Relaxed surfaces of Th3AsN3 (R-3)

Miller indices refer to the conventional cell with roughly a = 7.0 Å, c = 21.6 Å. A slab's termination, or an adsorbate's site, needn't be the most stable one. Unless it was free, the lattice is the bulk crystal's, which may come from another functional.

A (10-10) slab (12 As, 36 N and 36 Th atoms), relaxed in r2SCAN+rVV10:
84
Lattice="6.9702 0 0 0 21.5196 0 0 0 29.8337" pbc="T T F"
N 4.693 13.486 7.978
Th 4.606 15.723 7.991
Th 2.564 12.848 8.084
N 2.505 15.106 8.084
As 3.589 17.918 9.695
As 3.704 10.788 9.801
N 5.904 15.257 9.812
Th 5.869 12.895 9.867
N 1.263 13.312 9.918
Th 0.926 1.355 9.971
Th 1.325 15.819 9.963
N 0.967 20.674 10.041
N 5.759 0.808 10.061
Th 5.769 20.025 10.117
As 0.02 3.56 11.742
N 2.323 0.924 11.763
Th 2.29 20.038 11.752
Th 4.265 8.605 11.892
Th 2.519 12.84 11.903
N 4.825 13.448 11.858
N 2.466 15.251 11.895
Th 4.77 15.808 11.851
As 0.059 17.921 11.884
Th 4.686 1.484 11.984
N 4.342 6.343 12.008
N 4.65 20.551 12.041
Th 2.197 5.7 12.125
N 2.149 7.992 12.129
Th 5.681 5.719 13.7
Th 1.223 1.456 13.81
N 5.736 8.12 13.776
N 1.125 13.421 13.792
As 3.453 3.599 13.933
As 3.477 10.73 13.879
Th 1.089 15.787 13.866
N 1.275 20.608 13.854
N 5.889 0.926 13.971
Th 1.107 8.633 14.025
Th 5.791 12.887 14.044
N 5.752 15.261 13.97
Th 5.946 20.062 13.952
N 1.079 6.211 14.094
N 2.406 15.309 15.74
Th 4.665 8.632 15.789
Th 2.378 12.887 15.809
Th 4.509 1.458 15.881
N 4.703 6.258 15.864
As 0.032 17.921 15.901
N 4.567 20.593 15.862
N 2.21 0.912 15.979
Th 2.396 5.732 15.967
N 2.36 8.099 16.042
As 0.008 10.79 15.955
Th 2.262 20.064 16.024
N 4.719 13.4 16.058
Th 4.775 15.8 16.133
N 1.336 13.528 17.705
Th 1.288 15.82 17.709
N 5.806 0.968 17.793
N 6.114 15.177 17.825
As 3.426 3.599 17.949
N 1.019 6.268 17.939
Th 0.967 8.679 17.931
Th 6.191 12.915 17.942
Th 5.77 20.036 17.85
Th 5.685 5.712 17.983
N 5.63 8.072 17.976
Th 1.195 1.481 18.082
As 3.465 17.96 18.091
N 1.162 20.595 18.071
Th 4.686 1.495 19.716
N 2.518 0.846 19.793
N 4.697 20.712 19.773
Th 2.16 5.7 19.871
N 2.222 8.208 19.916
Th 2.559 20.164 19.863
N 4.552 6.262 20.022
Th 4.586 8.625 19.967
As 6.752 10.731 20.033
As 6.866 3.602 20.139
N 0.98 6.414 21.749
Th 0.921 8.672 21.75
Th 5.85 5.796 21.842
N 5.763 8.033 21.856

A (10-10) slab (12 As, 36 N and 36 Th atoms), relaxed in r2SCAN+rVV10:
84
Lattice="6.9702 0 0 0 21.5196 0 0 0 25.906" pbc="T T F"
As 3.591 10.765 7.845
As 3.388 17.917 7.848
N 1.311 6.331 7.935
Th 5.781 13.074 7.924
Th 0.865 1.252 7.956
Th 6.067 5.994 8.032
Th 1.451 8.575 7.98
N 5.893 15.266 7.992
N 5.687 0.775 8.085
N 0.862 20.613 8.08
Th 1.147 15.798 8.156
Th 5.651 19.938 8.153
N 6.266 8.176 8.35
N 0.956 13.458 8.296
As 6.943 3.623 9.713
N 2.239 0.912 9.768
N 4.661 6.302 9.788
Th 4.668 15.887 9.804
Th 2.221 19.973 9.777
Th 4.639 8.758 9.927
Th 2.42 12.857 9.922
N 4.739 13.445 9.884
Th 4.622 1.423 10.005
Th 2.326 5.689 9.994
N 2.321 8.101 9.984
N 2.365 15.281 10.028
As 6.939 17.91 9.999
N 4.585 20.544 10.096
Th 1.216 1.431 11.846
Th 5.802 5.738 11.838
As 3.492 3.586 11.903
N 5.831 8.081 11.875
N 1.081 13.444 11.934
N 1.249 20.599 11.93
N 5.886 0.919 11.98
N 1.172 6.241 11.982
As 3.487 10.768 11.985
Th 5.732 12.906 12.017
N 5.694 15.28 12.012
Th 1.024 15.802 11.963
Th 5.918 20.048 12
Th 1.223 8.644 12.056
Th 2.262 12.876 13.85
Th 4.538 1.472 13.906
Th 2.461 5.718 13.943
N 4.761 6.24 13.894
Th 4.723 8.614 13.889
As 6.968 10.752 13.921
N 2.313 15.278 13.924
N 4.569 20.6 13.926
N 2.236 0.92 13.976
N 2.404 8.076 13.972
N 4.624 13.439 14.031
As 6.963 17.934 14.003
Th 4.653 15.781 14.068
Th 2.27 20.088 14.06
N 5.87 0.975 15.81
As 3.516 3.61 15.907
N 1.12 6.239 15.878
N 1.164 13.418 15.922
Th 1.159 15.83 15.912
Th 5.833 20.097 15.901
N 5.717 8.075 16.022
Th 1.065 8.662 15.984
Th 5.816 12.761 15.979
Th 1.264 1.547 16.129
Th 5.788 5.633 16.102
N 5.794 15.218 16.118
N 1.246 20.607 16.138
As 3.512 17.896 16.193
N 2.529 8.062 17.61
N 4.189 13.344 17.556
Th 2.338 5.722 17.75
N 2.623 0.907 17.826
Th 4.804 1.582 17.753
N 4.768 20.745 17.821
N 4.562 6.254 17.914
Th 2.034 12.945 17.926
Th 4.388 15.526 17.874
Th 2.62 20.268 17.95
Th 4.674 8.446 17.982
N 2.174 15.189 17.971
As 0.098 3.602 18.058
As 6.865 10.755 18.061

A (10-10) slab (18 As, 54 N and 54 Th atoms), relaxed in r2SCAN+rVV10 with the first 42 atoms held:
126
Lattice="6.9702 0 0 0 21.5196 0 0 0 35.8701" pbc="T T F"
Th 4.723 8.634 15.83
Th 2.281 12.885 15.81
N 2.334 15.261 15.812
Th 4.528 1.461 15.903
Th 2.442 5.712 15.942
N 4.748 6.259 15.876
As 0 10.762 15.923
As 0 17.931 15.923
N 4.556 20.605 15.859
N 2.222 0.914 15.97
N 2.414 8.087 15.987
N 4.637 13.432 16.034
Th 4.689 15.807 16.036
Th 2.247 20.059 16.016
N 5.819 0.914 17.824
Th 1.238 15.807 17.842
Th 5.766 20.059 17.822
As 3.485 3.585 17.935
N 1.071 6.259 17.871
Th 1.043 8.634 17.916
N 1.263 13.432 17.888
As 3.485 17.935 17.935
Th 1.204 1.461 18.048
Th 5.732 5.712 18.028
N 5.707 8.087 17.982
Th 5.927 12.885 17.955
N 5.9 15.261 17.999
N 1.151 20.605 18.046
Th 2.281 5.712 19.835
N 2.334 8.087 19.836
Th 4.723 1.461 19.854
As 0 3.589 19.947
As 0 10.758 19.947
N 4.556 13.432 19.883
Th 4.528 15.807 19.928
N 4.748 20.605 19.901
N 2.414 0.914 20.012
Th 2.247 12.885 20.04
N 2.222 15.261 19.994
Th 2.442 20.059 19.967
N 4.637 6.259 20.058
Th 4.689 8.634 20.06
N 4.688 13.482 7.973
Th 4.602 15.719 7.981
Th 2.558 12.845 8.093
N 2.501 15.102 8.092
As 3.592 17.911 9.69
As 3.694 10.797 9.817
N 5.903 15.255 9.8
Th 5.865 12.891 9.859
N 1.261 13.319 9.931
Th 0.941 1.353 9.966
Th 1.325 15.818 9.972
N 0.976 20.667 10.045
N 5.772 0.806 10.051
Th 5.778 20.028 10.112
As 0.043 3.554 11.732
N 2.341 0.918 11.756
N 4.82 13.449 11.848
Th 4.766 15.812 11.825
Th 2.302 20.039 11.754
Th 4.303 8.603 11.913
Th 2.513 12.844 11.911
N 2.459 15.254 11.922
As 0.059 17.912 11.892
Th 4.705 1.488 11.982
N 4.379 6.346 12.014
N 4.663 20.553 12.035
Th 2.231 5.702 12.109
N 2.19 7.996 12.119
Th 5.713 5.723 13.719
Th 1.242 1.46 13.798
N 5.76 8.122 13.785
N 1.094 13.43 13.815
N 1.282 20.606 13.845
As 3.482 3.586 13.916
As 3.475 10.763 13.905
Th 1.064 15.796 13.891
N 5.906 0.929 13.975
Th 1.141 8.623 14.022
Th 5.757 12.869 14.031
N 5.729 15.26 13.958
Th 5.948 20.073 13.951
N 1.11 6.201 14.062
Th 1.213 8.65 21.839
Th 5.829 12.897 21.849
N 5.86 15.318 21.808
Th 1.022 1.447 21.919
N 1.242 6.259 21.912
N 1.065 20.591 21.895
N 5.688 0.914 22.025
Th 5.906 5.723 21.979
As 3.495 10.757 21.965
As 3.489 17.934 21.955
N 5.876 8.09 22.055
N 1.21 13.397 22.085
Th 5.729 20.059 22.072
Th 1.257 15.797 22.151
N 2.307 0.967 23.835
N 4.78 13.524 23.751
Th 4.739 15.818 23.761
N 4.511 6.266 23.948
N 2.591 15.173 23.856
Th 2.265 20.031 23.888
As 6.912 3.607 23.978
Th 2.205 5.707 24.045
N 2.15 8.071 24.022
Th 4.457 8.676 23.959
Th 2.667 12.917 23.957
Th 4.669 1.481 24.116
As 6.928 17.965 24.138
N 4.629 20.602 24.114
N 5.995 0.853 25.825
Th 1.192 1.491 25.758
N 1.198 20.714 25.819
Th 5.645 5.702 25.898
N 5.709 8.2 25.939
Th 6.029 20.166 25.904
Th 1.105 8.628 26.011
N 1.068 6.265 26.07
As 3.276 10.722 26.053
As 3.378 3.608 26.18
N 4.469 6.417 27.778
Th 4.412 8.675 27.777
Th 2.368 5.801 27.889
N 2.282 8.037 27.897
